Relaxed point defects in Ba3Pd7B2 (R-3m)

Each is one defect in a periodic cell, named by the atoms that it adds and removes. Nearby atoms may have rearranged, and its site needn't be the most stable one. Unless it was free, the lattice is the bulk crystal's, which may come from another functional.

One interstitial H atom (B2Ba3HPd7), relaxed in r2SCAN with the lattice free:
13
Lattice="-2.8449 -5.0233 -0.0371 -5.6897 0 0 5.6897 3.2894 -8.0642" pbc="T T T"
B 0 -0.068 -8.019
Pd 0 -1.778 -6.653
Pd -1.433 0.758 -6.611
Pd 1.433 0.758 -6.611
Ba -2.845 -1.799 -4.692
Pd 2.845 1.693 -4.185
Ba 0 -0.048 -3.461
H -2.845 0.306 -3.143
Pd -4.273 -2.511 -1.457
Pd -1.417 -2.511 -1.457
Pd -2.845 0.003 -1.442
B -2.845 -1.682 -0.04
Ba -5.69 -0.006 0.001
